Relaxed structures from a DFT study of Cr on W's site beside an adatom of H in free-standing monolayer 2H-WS2

They can include metastable forms and reference structures, such as a clean host or a free molecule. Learned potentials proposed many of the starting structures, and made any amorphous part.

A slab (CrHS72W35, charge +2, net moment 1 μB), relaxed in r2SCAN+rVV10:
109
Lattice="19.0199 0 0 -9.5099 16.4717 0 0 0 19" pbc="T T F"
S 3.165 1.828 7.347
S 6.339 1.828 7.34
S 9.507 1.828 7.338
S 12.681 1.831 7.345
S 15.853 1.83 7.34
S -1.579 4.567 7.344
S 1.585 4.567 7.341
S 4.752 4.571 7.339
S 7.924 4.576 7.337
S 11.096 4.572 7.337
S 14.262 4.572 7.339
S -3.168 7.314 7.338
S -0.002 7.316 7.338
S 3.17 7.319 7.339
S 6.342 7.317 7.338
S 9.506 7.319 7.337
S 12.679 7.322 7.337
S -4.762 10.066 7.338
S -1.586 10.067 7.338
S 1.589 10.063 7.338
S 4.755 10.062 7.341
S 7.925 10.067 7.343
S 11.095 10.064 7.34
S -6.346 12.822 7.343
S -3.171 12.811 7.339
S -0.002 12.811 7.339
S 3.173 12.814 7.344
S 6.339 12.805 7.339
S 9.512 12.808 7.34
S -4.763 15.556 7.341
S -1.588 15.56 7.339
S 1.586 15.556 7.34
S 4.749 15.555 7.341
S 0.008 1.772 7.397
S -7.968 15.592 7.398
S 7.983 15.591 7.457
Cr 0.063 0.03 8.934
W 3.174 0.002 8.913
W 12.675 0.002 8.909
W 15.798 0.026 8.914
W -1.578 2.743 8.909
W 1.582 2.746 8.913
W 4.759 2.741 8.905
W 11.087 2.743 8.902
W 14.27 2.747 8.907
W 7.924 2.75 8.901
W 0.007 5.486 8.904
W 3.171 5.492 8.903
W 6.334 5.486 8.901
W 9.513 5.486 8.9
W 12.678 5.495 8.9
W 15.844 5.483 8.902
W -4.752 8.231 8.899
W -1.585 8.239 8.899
W 1.58 8.23 8.9
W 4.76 8.229 8.902
W 7.924 8.237 8.902
W 11.089 8.231 8.9
W -6.344 10.987 8.902
W -3.178 10.978 8.899
W 0.005 10.977 8.899
W 3.171 10.983 8.903
W 6.335 10.975 8.908
W 9.517 10.976 8.907
W -4.752 13.726 8.904
W -1.586 13.733 8.901
W 1.58 13.725 8.903
W 4.762 13.725 8.909
W 7.925 13.67 8.913
W 11.089 13.733 8.91
W -3.178 16.47 8.903
W 0.002 16.47 8.902
S 7.994 15.596 10.306
S 0.012 1.798 10.442
S -7.944 15.582 10.442
S 3.174 1.834 10.473
S 6.343 1.829 10.465
S 9.505 1.829 10.464
S 12.674 1.836 10.468
S 15.847 1.845 10.48
S -1.581 4.576 10.466
S 1.587 4.578 10.471
S 4.754 4.574 10.466
S 7.924 4.577 10.463
S 11.095 4.575 10.463
S 14.259 4.58 10.466
S -3.169 7.318 10.461
S -0.003 7.32 10.463
S 3.169 7.32 10.463
S 6.342 7.316 10.464
S 9.508 7.317 10.463
S 12.679 7.322 10.462
S -4.759 10.064 10.462
S -1.586 10.067 10.46
S 1.586 10.062 10.463
S 4.75 10.058 10.467
S 7.926 10.06 10.469
S 11.1 10.059 10.466
S -6.34 12.816 10.468
S -3.168 12.808 10.463
S -0.004 12.808 10.462
S 3.167 12.81 10.466
S 6.33 12.797 10.481
S 9.521 12.796 10.48
S -4.753 15.552 10.471
S -1.587 15.558 10.464
S 1.579 15.554 10.468
S 4.737 15.55 10.481
H 7.999 15.603 11.663

A slab (CrHS72W35, charge +2, net moment 3 μB), relaxed in r2SCAN+rVV10:
109
Lattice="19.0199 0 0 -9.5099 16.4717 0 0 0 19" pbc="T T F"
S 3.192 1.842 7.315
S 6.357 1.831 7.338
S 0.001 1.878 7.31
S 1.594 4.607 7.329
S 4.765 4.589 7.338
S -0.004 7.333 7.346
S 3.176 7.335 7.347
S -3.161 12.8 7.346
S -7.883 15.532 7.31
S -4.722 15.547 7.329
S -1.569 15.553 7.347
S 9.517 1.832 7.358
S 12.685 1.827 7.384
S 15.845 1.785 7.409
S -1.595 4.588 7.355
S 7.935 4.58 7.351
S 11.097 4.572 7.365
S 14.258 4.565 7.371
S -3.176 7.318 7.359
S 6.346 7.325 7.358
S 9.509 7.324 7.365
S 12.677 7.318 7.363
S -4.759 10.06 7.359
S -1.583 10.066 7.354
S 1.587 10.069 7.36
S 4.754 10.069 7.373
S 7.926 10.07 7.384
S 11.083 10.064 7.371
S -6.334 12.795 7.355
S 0.004 12.81 7.36
S 3.175 12.813 7.385
S 6.332 12.809 7.417
S 9.469 12.828 7.409
S 4.749 15.549 7.417
S 1.588 15.553 7.373
S 7.961 15.576 7.6
Cr 0.179 0.102 8.746
W 6.354 0 8.902
W 9.507 0.002 8.924
W 4.763 2.749 8.891
W 7.926 2.749 8.913
W 11.09 2.744 8.934
W -1.579 2.763 8.919
W 1.594 2.764 8.87
W 0.006 5.501 8.905
W 3.178 5.501 8.902
W 6.345 5.488 8.913
W 9.512 5.491 8.925
W 12.677 5.492 8.931
W 15.841 5.489 8.925
W -1.587 8.238 8.918
W 1.584 8.233 8.916
W 4.756 8.231 8.924
W 7.922 8.231 8.934
W 11.096 8.231 8.931
W 14.264 8.234 8.925
W -3.168 10.976 8.918
W -0.001 10.979 8.922
W 3.162 10.975 8.937
W 12.675 10.973 8.925
W -7.905 13.721 8.92
W -4.743 13.725 8.905
W -1.587 13.725 8.916
W 1.576 13.721 8.937
W -6.319 16.469 8.87
W 12.659 0.003 8.955
W 14.271 2.743 8.951
W 6.333 10.96 8.955
W 9.512 10.986 8.951
W 4.74 13.717 8.976
W 7.88 13.674 9.028
W 6.273 16.457 9.028
S 0.012 1.788 10.382
S 3.172 1.831 10.438
S -7.954 15.587 10.382
S 6.337 1.83 10.466
S 9.497 1.833 10.489
S 12.667 1.842 10.51
S 15.86 1.851 10.524
S -1.573 4.59 10.476
S 1.593 4.573 10.456
S 4.754 4.571 10.466
S 7.923 4.574 10.483
S 11.09 4.577 10.494
S 14.262 4.586 10.5
S -3.168 7.322 10.487
S -0.001 7.321 10.479
S 3.168 7.314 10.48
S 6.337 7.307 10.489
S 9.509 7.315 10.494
S 12.682 7.321 10.495
S 4.737 10.041 10.504
S 7.93 10.047 10.51
S -4.752 10.066 10.487
S -1.586 10.064 10.485
S 1.574 10.054 10.49
S 11.103 10.056 10.5
S -6.32 12.813 10.476
S -3.17 12.809 10.479
S -0.015 12.807 10.49
S 3.14 12.793 10.516
S 9.534 12.808 10.524
S -4.752 15.563 10.456
S -1.591 15.556 10.48
S 1.555 15.552 10.503
S 6.29 12.748 10.551
S 4.676 15.544 10.551
S 7.807 15.488 10.709
H 6.995 15.019 11.69

A slab (CrHS72W35, charge +2, net moment 3 μB), relaxed in r2SCAN+rVV10:
109
Lattice="19.0199 0 0 -9.5099 16.4717 0 0 0 19" pbc="T T F"
S 9.501 1.832 7.749
S 12.661 1.831 7.728
S 15.827 1.843 7.706
S 0.001 1.88 7.704
S -1.594 4.606 7.721
S 1.597 4.587 7.749
S 11.084 4.581 7.742
S 14.254 4.589 7.728
S -3.176 7.335 7.738
S 0.005 7.331 7.739
S 12.673 7.326 7.749
S 1.584 10.065 7.746
S 3.162 12.8 7.739
S 6.335 12.794 7.749
S 4.723 15.548 7.721
S 7.882 15.529 7.704
S 1.569 15.553 7.738
S 3.172 1.775 7.814
S 6.332 1.827 7.78
S 4.761 4.561 7.767
S 7.921 4.571 7.758
S 3.177 7.318 7.752
S 6.343 7.318 7.756
S 9.511 7.325 7.758
S -4.754 10.071 7.767
S -1.587 10.069 7.753
S 4.76 10.06 7.752
S 7.94 10.067 7.767
S 11.093 10.073 7.78
S -6.333 12.816 7.827
S -3.178 12.815 7.786
S -0.004 12.81 7.753
S 9.558 12.836 7.814
S -4.756 15.547 7.827
S -1.59 15.552 7.767
S -7.961 15.577 8.029
Cr 18.829 0.109 9.14
W 9.514 0.002 9.315
W 12.666 0 9.293
W 15.827 0.001 9.262
W 7.929 2.744 9.327
W 11.093 2.749 9.304
W 1.581 2.767 9.316
W 14.255 2.75 9.283
W 17.422 2.763 9.263
W -0.006 5.5 9.298
W 3.179 5.489 9.32
W 6.342 5.492 9.325
W 9.508 5.491 9.317
W 12.674 5.489 9.304
W 15.842 5.501 9.294
W -1.584 8.232 9.308
W 1.588 8.238 9.31
W 4.757 8.234 9.318
W 7.924 8.231 9.325
W 11.097 8.231 9.327
W 14.264 8.23 9.315
W -3.16 10.973 9.333
W 0.003 10.978 9.315
W 3.169 10.976 9.31
W 6.345 10.972 9.319
W 9.509 10.989 9.35
W -1.574 13.72 9.333
W 1.588 13.726 9.308
W 4.743 13.725 9.298
W 7.903 13.718 9.316
W 6.364 0.003 9.352
W 4.747 2.741 9.35
W 12.688 10.957 9.352
W -7.88 13.673 9.449
W -4.738 13.716 9.384
W -6.272 16.458 9.449
S -0.011 1.799 10.78
S 15.844 1.833 10.831
S -1.595 4.574 10.848
S 4.751 15.565 10.848
S 7.945 15.58 10.78
S 6.356 1.843 10.906
S 9.524 1.833 10.881
S 12.682 1.83 10.857
S 3.158 1.854 10.931
S 1.573 4.594 10.872
S 4.759 4.587 10.895
S 7.93 4.577 10.887
S 11.096 4.574 10.874
S 14.265 4.572 10.857
S -3.168 7.314 10.872
S 0.001 7.32 10.871
S 3.169 7.323 10.88
S 6.338 7.321 10.888
S 9.51 7.314 10.887
S 12.683 7.306 10.88
S -4.735 10.036 10.897
S 11.09 10.044 10.906
S -1.572 10.051 10.883
S 1.588 10.064 10.877
S 4.752 10.065 10.88
S 7.916 10.056 10.895
S -3.133 12.789 10.915
S 0.019 12.805 10.883
S 3.17 12.809 10.87
S 6.317 12.811 10.871
S 9.482 12.808 10.931
S -1.55 15.552 10.898
S 1.592 15.557 10.872
S -6.279 12.728 10.96
S -4.653 15.544 10.96
S -7.585 15.359 11.27
H -8.753 16.035 11.296

A slab (CrHS72W35, net moment 1 μB), relaxed in r2SCAN+rVV10:
109
Lattice="19.0199 0 0 -9.5099 16.4717 0 0 0 19" pbc="T T F"
S 0.001 1.829 7.369
S 3.176 1.833 7.357
S 6.349 1.83 7.37
S 9.518 1.831 7.387
S 12.689 1.828 7.408
S 15.848 1.8 7.432
S -1.59 4.565 7.394
S 1.584 4.59 7.364
S 4.76 4.582 7.37
S 7.931 4.578 7.383
S 11.1 4.574 7.395
S 14.267 4.566 7.404
S -3.173 7.316 7.393
S -0.003 7.323 7.382
S 3.172 7.327 7.379
S 6.345 7.326 7.387
S 9.512 7.324 7.395
S 12.679 7.319 7.398
S -4.76 10.064 7.393
S -1.586 10.064 7.386
S 1.588 10.069 7.387
S 4.76 10.072 7.395
S 7.928 10.073 7.408
S 11.088 10.071 7.405
S -6.35 12.811 7.394
S -3.169 12.806 7.382
S 0.005 12.811 7.387
S 3.18 12.816 7.404
S 6.353 12.826 7.432
S 9.484 12.823 7.432
S -4.742 15.547 7.364
S -7.925 15.556 7.369
S -1.578 15.554 7.379
S 1.594 15.556 7.396
S 4.775 15.559 7.432
S 7.981 15.588 7.553
Cr 0.12 0.068 8.838
W 6.341 -0.001 8.934
W 9.509 0 8.949
W 4.758 2.746 8.926
W 7.926 2.745 8.942
W 1.587 2.756 8.916
W 0.004 5.49 8.941
W 3.171 5.49 8.934
W 6.341 5.49 8.942
W -1.585 8.235 8.95
W 1.585 8.235 8.944
W 4.755 8.233 8.949
W -3.17 10.981 8.95
W 0 10.98 8.949
W -4.752 13.729 8.942
W -1.585 13.725 8.944
W -6.329 16.467 8.916
W 12.673 0 8.972
W 15.83 0 9.034
W 11.094 2.745 8.96
W 14.266 2.744 8.979
W 17.436 2.738 8.964
W -3.168 5.489 8.96
W 9.511 5.49 8.953
W 12.681 5.49 8.962
W -4.754 8.235 8.958
W 7.925 8.234 8.96
W 11.095 8.236 8.962
W -6.34 10.983 8.96
W 3.168 10.979 8.958
W 6.337 10.974 8.972
W 9.51 10.982 8.979
W 1.583 13.725 8.958
W 4.75 13.723 8.987
W 7.915 13.708 9.034
W 11.089 13.729 8.964
S 0.018 1.771 10.438
S -7.966 15.601 10.438
S 3.168 1.828 10.477
S 6.334 1.83 10.496
S 9.501 1.829 10.512
S 12.669 1.834 10.534
S -1.571 4.576 10.516
S 1.589 4.567 10.497
S 4.753 4.569 10.496
S 7.92 4.572 10.508
S 11.091 4.576 10.521
S 14.267 4.584 10.529
S -3.165 7.322 10.519
S 0.003 7.317 10.508
S 3.168 7.313 10.505
S 6.336 7.312 10.512
S 9.509 7.316 10.521
S 12.682 7.321 10.523
S -4.751 10.068 10.519
S -1.585 10.065 10.512
S 1.58 10.059 10.513
S 4.745 10.051 10.522
S 7.924 10.053 10.534
S 11.104 10.062 10.529
S -6.331 12.822 10.516
S -3.17 12.814 10.508
S -0.007 12.809 10.513
S 3.153 12.801 10.53
S -4.759 15.563 10.497
S -1.592 15.557 10.505
S 1.568 15.554 10.522
S 15.857 1.853 10.554
S 6.314 12.774 10.557
S 9.535 12.805 10.554
S 4.71 15.551 10.557
S 7.841 15.507 10.722
H 6.97 15.004 11.643

A slab (CrHS72W35, net moment 1 μB), relaxed in r2SCAN+rVV10:
109
Lattice="19.0199 0 0 -9.5099 16.4717 0 0 0 19" pbc="T T F"
S -0.001 1.832 7.731
S 3.176 1.833 7.715
S 6.349 1.83 7.725
S 9.52 1.83 7.741
S 1.584 4.589 7.72
S 4.76 4.582 7.725
S 7.932 4.579 7.736
S -3.173 7.316 7.748
S -0.003 7.322 7.737
S 3.172 7.327 7.733
S 6.346 7.328 7.741
S -4.76 10.064 7.748
S -1.586 10.065 7.741
S 1.589 10.071 7.743
S -3.17 12.807 7.737
S 0.007 12.811 7.743
S -4.743 15.548 7.72
S -7.923 15.554 7.731
S -1.577 15.554 7.733
S 12.691 1.827 7.767
S 15.848 1.791 7.8
S -1.592 4.563 7.753
S 11.101 4.574 7.75
S 14.268 4.563 7.762
S 9.513 7.325 7.75
S 12.679 7.319 7.753
S 4.76 10.075 7.753
S 7.929 10.076 7.767
S 11.086 10.073 7.762
S -6.353 12.81 7.753
S 3.186 12.82 7.77
S 6.356 12.833 7.805
S 9.476 12.828 7.8
S 1.596 15.555 7.753
S 4.783 15.559 7.805
S 7.98 15.587 7.944
Cr 0.127 0.072 9.199
W 6.342 -0.001 9.289
W 9.508 0 9.304
W 12.671 0 9.334
W 4.759 2.747 9.281
W 7.926 2.745 9.295
W 11.094 2.745 9.315
W 14.266 2.744 9.341
W 17.432 2.74 9.327
W 1.59 2.758 9.274
W -3.169 5.49 9.317
W 0.004 5.491 9.298
W 3.172 5.492 9.289
W 6.341 5.49 9.295
W 9.511 5.49 9.307
W 12.681 5.49 9.317
W -4.754 8.236 9.312
W -1.585 8.235 9.304
W 1.585 8.235 9.299
W 4.755 8.233 9.304
W 7.926 8.234 9.315
W 11.095 8.236 9.317
W -6.339 10.981 9.317
W -3.17 10.98 9.304
W 0 10.98 9.304
W 3.168 10.978 9.317
W 6.336 10.972 9.334
W 9.51 10.981 9.341
W -4.752 13.729 9.298
W -1.585 13.725 9.299
W 1.582 13.725 9.317
W 11.09 13.725 9.327
W -6.326 16.468 9.274
W 15.827 0.005 9.416
W 4.752 13.724 9.359
W 7.918 13.703 9.416
S 0.017 1.79 10.805
S 3.172 1.83 10.835
S -7.95 15.589 10.805
S 6.336 1.83 10.851
S 9.5 1.83 10.867
S 12.666 1.836 10.893
S 15.853 1.859 10.925
S -1.573 4.582 10.874
S 1.591 4.571 10.853
S 4.754 4.571 10.851
S 7.921 4.572 10.861
S 11.09 4.577 10.876
S 14.265 4.587 10.887
S -3.165 7.324 10.874
S 0.003 7.319 10.863
S 3.168 7.313 10.86
S 6.336 7.311 10.867
S 9.51 7.315 10.876
S 12.682 7.321 10.878
S 4.743 10.047 10.88
S 7.924 10.049 10.893
S -4.749 10.067 10.874
S -1.585 10.065 10.867
S 1.578 10.058 10.869
S 11.106 10.059 10.887
S -6.327 12.817 10.874
S -3.169 12.814 10.863
S -0.009 12.808 10.869
S 3.149 12.798 10.893
S 6.305 12.756 10.931
S 9.537 12.798 10.925
S -4.755 15.562 10.853
S -1.592 15.557 10.86
S 1.563 15.554 10.88
S 4.691 15.552 10.931
S 7.64 15.391 11.226
H 8.813 16.066 11.285

A slab (CrHS72W35, net moment 3 μB), relaxed in r2SCAN+rVV10:
109
Lattice="19.0199 0 0 -9.5099 16.4717 0 0 0 19" pbc="T T F"
S -7.814 15.501 7.3
S -0.011 1.841 7.386
S 3.189 1.838 7.362
S 6.357 1.833 7.384
S 9.515 1.833 7.407
S 12.67 1.828 7.432
S -1.597 4.588 7.397
S 1.586 4.583 7.384
S 4.76 4.587 7.388
S 7.929 4.584 7.401
S 11.092 4.579 7.415
S 14.253 4.572 7.421
S -3.175 7.319 7.409
S 0 7.321 7.401
S 3.172 7.326 7.4
S 6.343 7.331 7.407
S 9.507 7.33 7.413
S 12.674 7.325 7.413
S -4.752 10.059 7.406
S -1.579 10.059 7.404
S 1.59 10.066 7.41
S 4.758 10.074 7.419
S 7.924 10.081 7.429
S 11.086 10.074 7.417
S -6.327 12.79 7.4
S -3.151 12.796 7.393
S 0.012 12.804 7.408
S 3.178 12.814 7.435
S 9.475 12.834 7.445
S -4.695 15.538 7.364
S -1.563 15.549 7.394
S 1.586 15.553 7.422
S 15.827 1.809 7.463
S 6.347 12.835 7.464
S 4.74 15.553 7.458
S 7.975 15.638 7.671
Cr 0.328 0.01 8.792
W 1.588 2.74 8.927
W 4.762 2.746 8.938
W -4.732 13.721 8.948
W -6.279 16.461 8.908
W -3.148 16.469 8.946
W 9.506 0 8.971
W 12.652 0 9.005
W 7.925 2.75 8.96
W 11.083 2.75 8.982
W 14.244 2.754 9
W 17.408 2.781 8.97
W 0.001 5.486 8.958
W 3.17 5.489 8.954
W 6.339 5.494 8.961
W 9.505 5.497 8.972
W 12.672 5.499 8.979
W 15.845 5.492 8.975
W -4.756 8.236 8.973
W -1.584 8.232 8.967
W 1.586 8.231 8.966
W 4.753 8.234 8.972
W 7.923 8.24 8.979
W 11.092 8.242 8.977
W -6.332 10.974 8.971
W -3.163 10.974 8.965
W 0.002 10.974 8.971
W 3.166 10.974 8.985
W 6.332 10.977 8.998
W 9.513 10.991 8.993
W -7.906 13.725 8.956
W -1.578 13.72 8.962
W 1.578 13.721 8.986
W 4.741 13.725 9.023
W 15.741 0.004 9.079
W 7.91 13.707 9.065
S -0.023 1.761 10.435
S 3.176 1.815 10.484
S 6.337 1.829 10.511
S 9.493 1.834 10.535
S -1.578 4.591 10.537
S 1.586 4.551 10.51
S 4.752 4.567 10.513
S 7.917 4.577 10.527
S 11.084 4.585 10.54
S 14.254 4.595 10.548
S -3.168 7.323 10.535
S 0.003 7.312 10.526
S 3.166 7.308 10.527
S 6.336 7.315 10.533
S 9.507 7.323 10.539
S 12.677 7.329 10.54
S 4.744 10.049 10.548
S -4.747 10.066 10.535
S -1.583 10.059 10.531
S 1.578 10.053 10.537
S 11.104 10.068 10.543
S -6.319 12.816 10.517
S -3.163 12.807 10.523
S -0.01 12.801 10.537
S -7.89 15.583 10.451
S -4.731 15.555 10.504
S -1.588 15.552 10.525
S 12.651 1.843 10.561
S 15.835 1.875 10.572
S 7.928 10.061 10.552
S 3.145 12.792 10.56
S 6.313 12.772 10.588
S 9.547 12.818 10.564
S 4.661 15.542 10.612
S 1.551 15.552 10.551
S 7.818 15.527 10.732
H 7.01 15.025 11.7

A slab (CrHS72W35, net moment 3 μB), relaxed in r2SCAN+rVV10:
109
Lattice="19.0199 0 0 -9.5099 16.4717 0 0 0 19" pbc="T T F"
S -7.814 15.501 7.707
S -0.012 1.842 7.796
S 3.192 1.838 7.766
S 6.359 1.833 7.786
S 9.517 1.832 7.81
S 12.674 1.827 7.841
S -1.599 4.584 7.805
S 1.588 4.583 7.787
S 4.762 4.588 7.79
S 7.931 4.585 7.803
S 11.094 4.579 7.82
S 14.255 4.568 7.83
S -3.175 7.317 7.815
S 0 7.319 7.805
S 3.173 7.327 7.802
S 6.345 7.334 7.811
S 9.508 7.332 7.818
S 12.674 7.324 7.819
S -4.753 10.058 7.811
S -1.58 10.058 7.808
S 1.591 10.066 7.814
S 4.759 10.077 7.826
S 7.925 10.085 7.839
S 11.085 10.076 7.825
S -6.331 12.789 7.807
S -3.153 12.795 7.797
S 0.012 12.804 7.812
S 3.182 12.815 7.849
S -4.697 15.538 7.768
S -1.563 15.548 7.796
S 1.587 15.551 7.827
S 15.83 1.797 7.882
S 6.35 12.843 7.886
S 9.466 12.841 7.862
S 4.744 15.549 7.877
S 7.973 15.638 8.107
Cr 0.336 0.014 9.197
W 1.595 2.742 9.331
W 4.765 2.747 9.341
W -6.278 16.463 9.314
W -3.148 16.469 9.349
W 9.505 0 9.374
W 12.649 -0.001 9.414
W 7.926 2.75 9.362
W 11.085 2.75 9.387
W 14.247 2.751 9.413
W 17.408 2.782 9.382
W 0.002 5.485 9.363
W 3.172 5.491 9.356
W 6.341 5.495 9.363
W 9.507 5.497 9.376
W 12.673 5.498 9.385
W 15.845 5.492 9.382
W -4.756 8.236 9.378
W -1.584 8.231 9.372
W 1.586 8.231 9.369
W 4.754 8.234 9.375
W 7.924 8.24 9.385
W 11.092 8.242 9.383
W -6.332 10.973 9.378
W -3.164 10.974 9.369
W 0.001 10.973 9.375
W 3.166 10.972 9.392
W 6.332 10.977 9.409
W 9.514 10.992 9.404
W -7.907 13.725 9.366
W -4.733 13.721 9.352
W -1.579 13.719 9.365
W 1.576 13.72 9.393
W 4.74 13.724 9.443
W 15.735 0 9.51
W 7.912 13.708 9.496
S -0.016 1.783 10.855
S 3.183 1.818 10.889
S 6.339 1.83 10.913
S 9.493 1.833 10.938
S -1.577 4.594 10.945
S 1.591 4.554 10.913
S 4.755 4.568 10.915
S 7.918 4.577 10.93
S 11.084 4.585 10.945
S -3.168 7.324 10.94
S 0.004 7.311 10.93
S 3.167 7.308 10.93
S 6.336 7.314 10.937
S 9.508 7.322 10.944
S 12.677 7.328 10.945
S -4.746 10.065 10.94
S -1.584 10.058 10.936
S 1.576 10.05 10.942
S -6.317 12.815 10.924
S -3.164 12.807 10.926
S -0.013 12.8 10.942
S -7.884 15.579 10.861
S -4.729 15.555 10.908
S -1.589 15.552 10.928
S 12.648 1.843 10.969
S 15.838 1.874 10.99
S 14.254 4.596 10.956
S 4.742 10.045 10.955
S 7.929 10.059 10.96
S 11.106 10.067 10.951
S 3.138 12.788 10.971
S 6.304 12.758 11.011
S 9.55 12.816 10.982
S 4.638 15.54 11.034
S 1.545 15.551 10.957
H 8.735 16.171 11.217
S 7.614 15.41 11.293

A slab (CrHS72W35, charge +1), relaxed in r2SCAN+rVV10:
109
Lattice="19.0199 0 0 -9.5099 16.4717 0 0 0 19" pbc="T T F"
S 6.338 1.83 7.343
S 9.509 1.83 7.343
S 12.68 1.83 7.35
S 15.851 1.834 7.345
S -1.578 4.565 7.348
S 1.583 4.569 7.345
S 4.755 4.573 7.343
S 7.925 4.574 7.342
S 11.095 4.574 7.343
S 14.265 4.575 7.345
S -3.169 7.316 7.343
S 0.001 7.318 7.343
S 3.17 7.317 7.343
S 6.341 7.319 7.342
S 9.51 7.319 7.342
S 12.68 7.32 7.342
S -4.757 10.068 7.343
S -1.585 10.065 7.342
S 1.586 10.065 7.343
S 4.756 10.063 7.345
S 7.926 10.065 7.348
S 11.096 10.065 7.344
S -6.345 12.821 7.348
S -3.171 12.812 7.343
S 0 12.812 7.344
S 3.172 12.812 7.35
S 6.338 12.806 7.344
S 9.515 12.809 7.343
S -4.76 15.557 7.345
S -1.587 15.558 7.344
S 1.584 15.558 7.347
S 4.75 15.557 7.345
S 0.011 1.77 7.402
S 3.166 1.827 7.351
S -7.971 15.596 7.402
S 7.985 15.591 7.453
Cr 0.054 0.03 8.935
W 6.337 0.002 8.907
W 9.507 0.002 8.908
W 12.676 -0.002 8.914
W 15.805 0.028 8.915
W -1.576 2.736 8.914
W 1.586 2.748 8.916
W 4.756 2.745 8.909
W 7.924 2.745 8.906
W 11.092 2.746 8.909
W 14.266 2.751 8.913
W -3.169 5.486 8.908
W 0.003 5.489 8.909
W 3.171 5.486 8.907
W 6.34 5.489 8.906
W 9.51 5.49 8.906
W 12.679 5.49 8.907
W -4.755 8.235 8.905
W -1.585 8.233 8.905
W 1.585 8.233 8.906
W 4.756 8.232 8.907
W 7.925 8.232 8.907
W 11.095 8.234 8.906
W -6.343 10.983 8.907
W -3.171 10.981 8.905
W 0 10.98 8.906
W 3.171 10.977 8.909
W 6.337 10.977 8.913
W 9.516 10.978 8.911
W -7.928 13.738 8.913
W -4.754 13.729 8.908
W -1.586 13.727 8.906
W 1.583 13.728 8.909
W 4.758 13.727 8.913
W 7.928 13.672 8.914
W -6.337 16.47 8.916
S 7.997 15.597 10.301
S 0.015 1.794 10.443
S -7.947 15.586 10.443
S 3.175 1.832 10.477
S 6.341 1.83 10.471
S 9.507 1.831 10.471
S 12.675 1.834 10.474
S 15.847 1.846 10.484
S -1.579 4.573 10.473
S 1.586 4.579 10.476
S 4.757 4.575 10.471
S 7.925 4.575 10.469
S 11.093 4.577 10.47
S 14.263 4.582 10.473
S -3.169 7.319 10.469
S 0 7.321 10.47
S 3.17 7.318 10.469
S 6.34 7.317 10.47
S 9.511 7.318 10.47
S 12.681 7.321 10.469
S -4.755 10.066 10.468
S -1.586 10.065 10.467
S 1.584 10.064 10.47
S 4.752 10.058 10.473
S 7.927 10.058 10.473
S 11.1 10.06 10.472
S -6.339 12.816 10.472
S -3.169 12.81 10.47
S -0.002 12.81 10.47
S 3.167 12.808 10.471
S 6.331 12.8 10.483
S 9.522 12.799 10.483
S -4.751 15.554 10.476
S -1.587 15.557 10.47
S 1.577 15.556 10.474
S 4.742 15.553 10.484
H 8.006 15.602 11.658

A slab (CrHS72W35, charge +1, net moment 2 μB), relaxed in r2SCAN+rVV10:
109
Lattice="19.0199 0 0 -9.5099 16.4717 0 0 0 19" pbc="T T F"
S 3.185 1.835 7.339
S 0.003 1.859 7.346
S 1.592 4.604 7.347
S -7.895 15.543 7.335
S -4.728 15.544 7.349
S 6.354 1.832 7.357
S 9.518 1.831 7.374
S 12.686 1.827 7.399
S 15.85 1.789 7.423
S -1.593 4.585 7.373
S 4.764 4.585 7.355
S 7.933 4.579 7.369
S 11.099 4.573 7.382
S 14.262 4.564 7.387
S -3.175 7.32 7.376
S -0.003 7.331 7.363
S 3.175 7.333 7.363
S 6.346 7.326 7.373
S 9.511 7.322 7.38
S 12.677 7.319 7.381
S -4.759 10.062 7.376
S -1.585 10.066 7.371
S 1.588 10.071 7.375
S 4.757 10.07 7.383
S 7.925 10.07 7.395
S 11.087 10.066 7.388
S -6.346 12.803 7.377
S -3.164 12.803 7.366
S 0.005 12.811 7.375
S 3.176 12.814 7.396
S 6.345 12.817 7.427
S 9.476 12.817 7.417
S -1.573 15.554 7.366
S 1.59 15.555 7.388
S 4.756 15.55 7.429
S 7.964 15.581 7.586
Cr 0.165 0.055 8.788
W 6.347 0.001 8.921
W 9.507 0.001 8.939
W 4.76 2.747 8.91
W 7.928 2.747 8.93
W 11.091 2.744 8.949
W -1.575 2.762 8.938
W 1.585 2.765 8.892
W 0.006 5.499 8.923
W 3.178 5.499 8.919
W 6.342 5.489 8.929
W 9.511 5.49 8.94
W 12.681 5.491 8.947
W 15.843 5.491 8.942
W -4.756 8.236 8.942
W -1.585 8.238 8.934
W 1.584 8.236 8.931
W 4.755 8.233 8.937
W 7.926 8.232 8.947
W 11.093 8.233 8.946
W -6.339 10.978 8.943
W -3.171 10.979 8.935
W -0.001 10.98 8.937
W 3.167 10.976 8.949
W -4.748 13.724 8.925
W -1.584 13.725 8.933
W 11.09 13.725 8.942
W -6.313 16.47 8.894
W 12.665 0.003 8.967
W 14.272 2.742 8.966
W 6.332 10.965 8.964
W 9.511 10.977 8.964
W 1.579 13.722 8.95
W 4.744 13.715 8.983
W 7.908 13.69 9.032
W 6.289 16.458 9.032
S 0.014 1.786 10.4
S -7.957 15.595 10.413
S 3.17 1.826 10.458
S 6.336 1.832 10.483
S 9.5 1.831 10.504
S 12.669 1.84 10.524
S 15.862 1.849 10.536
S -1.573 4.591 10.494
S 1.593 4.576 10.476
S 4.753 4.571 10.483
S 7.921 4.573 10.497
S 11.091 4.577 10.508
S 14.265 4.585 10.515
S -3.167 7.324 10.502
S 0.002 7.322 10.494
S 3.168 7.315 10.493
S 6.337 7.31 10.501
S 9.51 7.314 10.509
S 12.681 7.321 10.508
S 4.742 10.045 10.514
S 7.926 10.049 10.522
S -4.752 10.067 10.504
S -1.586 10.065 10.499
S 1.578 10.057 10.502
S 11.105 10.058 10.514
S -6.331 12.818 10.494
S -3.17 12.811 10.494
S -0.011 12.807 10.504
S 3.146 12.795 10.525
S 9.538 12.798 10.541
S -4.753 15.56 10.478
S -1.592 15.556 10.495
S 1.56 15.553 10.515
S 6.305 12.759 10.553
S 4.689 15.543 10.556
S 7.825 15.492 10.718
H 6.978 15.007 11.665
